Relaxed structures: Nb4Au

A uniaxial stress strained Nb4Au along [001]. Positive strain is tensile. Indices refer to the conventional cell of the ordered crystal (Fmmm). On the cubic axes of the simpler crystal in which Nb and Au aren't told apart, [001] is of the type <110>. The atoms and the rest of the lattice relaxed, so that the only stress is the imposed one.

Nb4Au (Fmmm), relaxed in PBEsol (VASP):
{"group": "Fmmm", "cell": {"a": 3.393, "b": 4.374, "c": 23.258}, "sites": [["Au", "4a", 0, 0, 0], ["Nb", "8i", 0, 0, 0.1993], ["Nb", "8i", 0, 0, 0.401]]}

Nb4Au (Fmmm), -2.4% uniaxial strain along [001], relaxed in r2SCAN (VASP):
{"group": "Fmmm", "cell": {"a": 3.472, "b": 4.452, "c": 22.864}, "sites": [["Au", "4a", 0, 0, 0], ["Nb", "8i", 0, 0, 0.1986], ["Nb", "8i", 0, 0, 0.401]]}

Nb4Au (Fmmm), -2.4% uniaxial strain along [001], relaxed in PBEsol (VASP):
{"group": "Fmmm", "cell": {"a": 3.431, "b": 4.41, "c": 22.699}, "sites": [["Au", "4a", 0, 0, 0], ["Nb", "8i", 0, 0, 0.1989], ["Nb", "8i", 0, 0, 0.401]]}

Nb4Au (Fmmm), -1.2% uniaxial strain along [001], relaxed in r2SCAN (VASP):
{"group": "Fmmm", "cell": {"a": 3.459, "b": 4.424, "c": 23.145}, "sites": [["Au", "4a", 0, 0, 0], ["Nb", "8i", 0, 0, 0.1988], ["Nb", "8i", 0, 0, 0.4011]]}

Nb4Au (Fmmm), -1.2% uniaxial strain along [001], relaxed in PBEsol (VASP):
{"group": "Fmmm", "cell": {"a": 3.413, "b": 4.389, "c": 22.978}, "sites": [["Au", "4a", 0, 0, 0], ["Nb", "8i", 0, 0, 0.1991], ["Nb", "8i", 0, 0, 0.401]]}

Nb4Au (Fmmm), +1.2% uniaxial strain along [001], relaxed in r2SCAN (VASP):
{"group": "Fmmm", "cell": {"a": 3.418, "b": 4.392, "c": 23.708}, "sites": [["Au", "4a", 0, 0, 0], ["Nb", "8i", 0, 0, 0.1993], ["Nb", "8i", 0, 0, 0.4012]]}

Nb4Au (Fmmm), +1.2% uniaxial strain along [001], relaxed in PBEsol (VASP):
{"group": "Fmmm", "cell": {"a": 3.372, "b": 4.366, "c": 23.536}, "sites": [["Au", "4a", 0, 0, 0], ["Nb", "8i", 0, 0, 0.1994], ["Nb", "8i", 0, 0, 0.401]]}

Nb4Au (Fmmm), +2.4% uniaxial strain along [001], relaxed in r2SCAN (VASP):
{"group": "Fmmm", "cell": {"a": 3.397, "b": 4.387, "c": 23.989}, "sites": [["Au", "4a", 0, 0, 0], ["Nb", "8i", 0, 0, 0.1993], ["Nb", "8i", 0, 0, 0.4011]]}

Nb4Au (Fmmm), +2.4% uniaxial strain along [001], relaxed in PBEsol (VASP):
{"group": "Fmmm", "cell": {"a": 3.35, "b": 4.362, "c": 23.815}, "sites": [["Au", "4a", 0, 0, 0], ["Nb", "8i", 0, 0, 0.1994], ["Nb", "8i", 0, 0, 0.401]]}

Nb4Au (Fmmm), +2.4% uniaxial strain along [001], other dimensions held, relaxed in r2SCAN (VASP):
{"group": "Fmmm", "cell": {"a": 3.44, "b": 4.404, "c": 23.989}, "sites": [["Au", "4a", 0, 0, 0], ["Nb", "8i", 0, 0, 0.1992], ["Nb", "8i", 0, 0, 0.4012]]}

Nb4Au (Fmmm), +2.4% uniaxial strain along [001], other dimensions held, relaxed in PBEsol (VASP):
{"group": "Fmmm", "cell": {"a": 3.393, "b": 4.374, "c": 23.815}, "sites": [["Au", "4a", 0, 0, 0], ["Nb", "8i", 0, 0, 0.1993], ["Nb", "8i", 0, 0, 0.4011]]}
